Relaxed structures: P6422 TaSi2(0001) on R3m InSe(0001)

3 cells of TaSi2(0001) on 4 of InSe(0001), with [01-10] along [1-210]; the film is strained by −2.6% and −2.6% in the plane and +1.2% along its normal. The learned potential PET-MAD placed the film on the substrate, for up to three pairs of terminations. DFT then relaxed up to 6 Å on each side of the interface, with the rest of the substrate held and the rest of the film rigid, and the same atoms of each slab alone.

The interface (24 In, 24 Se, 36 Si and 18 Ta atoms), relaxed in r2SCAN+rVV10:
102
Lattice="8.044 0 0 -4.022 6.9663 0 0 0 50.4" pbc="T T F"
Se 0.005 0.006 7.257
Se 4.027 0.006 7.257
Se -2.006 3.489 7.257
Se 2.016 3.489 7.257
In 0.005 2.328 8.53
In 4.027 2.328 8.53
In -2.006 5.812 8.53
In 2.016 5.812 8.53
In 0 2.322 11.326
In 4.022 2.322 11.326
In -2.011 5.805 11.326
In 2.011 5.805 11.326
Se 0 0 12.596
Se 4.022 0 12.596
Se -2.011 3.483 12.596
Se 2.011 3.483 12.596
Se 0 2.322 15.701
Se 4.022 2.322 15.701
Se -2.011 5.805 15.701
Se 2.011 5.805 15.701
In 2.011 1.161 16.97
In 6.033 1.161 16.97
In 0 4.644 16.97
In 4.022 4.644 16.97
In 2.011 1.161 19.758
In 6.033 1.161 19.758
In 0 4.644 19.758
In 4.022 4.644 19.758
Se 0 2.322 21.029
Se 4.022 2.322 21.029
Se -2.011 5.805 21.029
Se 2.011 5.805 21.029
Se 2.011 1.161 24.133
Se 6.033 1.161 24.133
Se 0 4.644 24.133
Se 4.022 4.644 24.133
In 4.027 0.011 25.4
In 8.042 0 25.395
In 1.997 3.468 25.397
In 6.024 3.488 25.399
In 8.022 0.032 28.21
In 1.982 3.158 28.197
In 5.784 3.717 28.19
In 0.371 6.941 28.183
Se -0.007 4.563 29.315
Se 2.219 0.756 29.509
Se 6.242 1.506 29.558
Se 3.607 4.722 29.575
Si 0.059 4.599 31.863
Si 1.303 2.391 32.118
Ta 2.663 0.049 32.153
Si 0.014 0.062 32.224
Si 4.047 2.328 32.187
Ta 6.703 2.266 32.226
Si -2.545 4.595 32.156
Ta 2.778 4.64 32.199
Si 1.292 6.807 32.173
Si 2.07 1.225 34.336
Si -0.669 5.754 34.344
Si 7.364 1.101 34.388
Ta 4.732 1.153 34.408
Si 3.347 3.424 34.359
Si -1.934 3.53 34.371
Ta 0.688 3.485 34.405
Ta -3.314 5.798 34.403
Si 2.071 5.835 34.373
Si 6.098 1.113 36.596
Ta 0.703 1.159 36.585
Si 3.34 1.197 36.581
Si 2.08 3.445 36.582
Si -0.673 3.525 36.593
Ta 4.725 3.483 36.585
Si -1.934 5.763 36.578
Ta 0.701 5.803 36.603
Si 3.347 5.842 36.586
Si 8.022 0.002 38.814
Ta -1.308 2.318 38.813
Si 1.427 2.312 38.817
Si 4 2.325 38.814
Si -2.595 4.634 38.817
Si -0.022 4.647 38.814
Ta 2.714 4.641 38.813
Ta -1.308 6.963 38.813
Si 1.427 6.956 38.817
Si 7.377 1.106 40.996
Si 2.077 1.208 41.001
Ta 4.725 1.158 41.004
Si 3.355 3.428 40.996
Si -1.945 3.531 41.001
Ta 0.703 3.48 41.004
Ta -3.319 5.802 41.004
Si -0.667 5.75 40.996
Si 2.077 5.853 41.001
Ta 0.704 1.16 43.132
Ta 4.726 3.482 43.132
Ta 0.704 5.804 43.132
Si 3.347 1.154 43.237
Si 6.104 1.169 43.228
Si -0.675 3.476 43.237
Si 2.082 3.491 43.228
Si -1.94 5.814 43.228
Si 3.347 5.798 43.237

The strained slab of P6422 TaSi2(0001) alone (36 Si and 18 Ta atoms), relaxed in r2SCAN+rVV10:
54
Lattice="8.044 0 0 -4.022 6.9663 0 0 0 25.6" pbc="T T F"
Si 0.015 0.049 7.158
Si 1.323 2.254 7.158
Si 4.037 2.371 7.158
Si 5.345 4.576 7.158
Si 0.015 4.693 7.158
Si 1.323 6.898 7.158
Ta 6.702 2.313 7.396
Ta 2.68 4.635 7.396
Ta -1.342 6.957 7.396
Ta 4.688 1.149 9.448
Ta 0.666 3.471 9.448
Ta 4.688 5.794 9.448
Si 7.343 1.08 9.47
Si 2.033 1.22 9.47
Si 3.321 3.402 9.47
Si -1.989 3.542 9.47
Si -0.701 5.724 9.47
Si 2.033 5.864 9.47
Si 6.061 1.12 11.659
Ta 0.666 1.15 11.688
Si 3.315 1.181 11.659
Si 2.039 3.442 11.659
Si -0.707 3.503 11.659
Ta 4.688 3.473 11.688
Si -1.983 5.764 11.659
Ta 0.666 5.795 11.688
Si 3.315 5.825 11.659
Si 1.39 2.305 13.902
Si 3.963 2.317 13.899
Ta 6.699 2.311 13.898
Si -2.632 4.627 13.902
Si -0.059 4.639 13.899
Ta 2.677 4.633 13.898
Si 1.39 6.949 13.902
Ta -1.345 6.955 13.898
Si 3.963 6.962 13.899
Si 7.34 1.099 16.081
Si 2.04 1.201 16.085
Ta 4.688 1.15 16.088
Si 3.319 3.421 16.081
Si -1.982 3.523 16.085
Ta 0.666 3.473 16.088
Si -0.703 5.743 16.081
Si 2.04 5.845 16.085
Ta 4.688 5.795 16.088
Ta 0.667 1.152 18.217
Ta 4.689 3.474 18.217
Ta 0.667 5.797 18.217
Si 3.31 1.147 18.322
Si 6.067 1.162 18.313
Si -0.712 3.469 18.322
Si 2.045 3.484 18.313
Si -1.977 5.806 18.313
Si 3.31 5.791 18.322
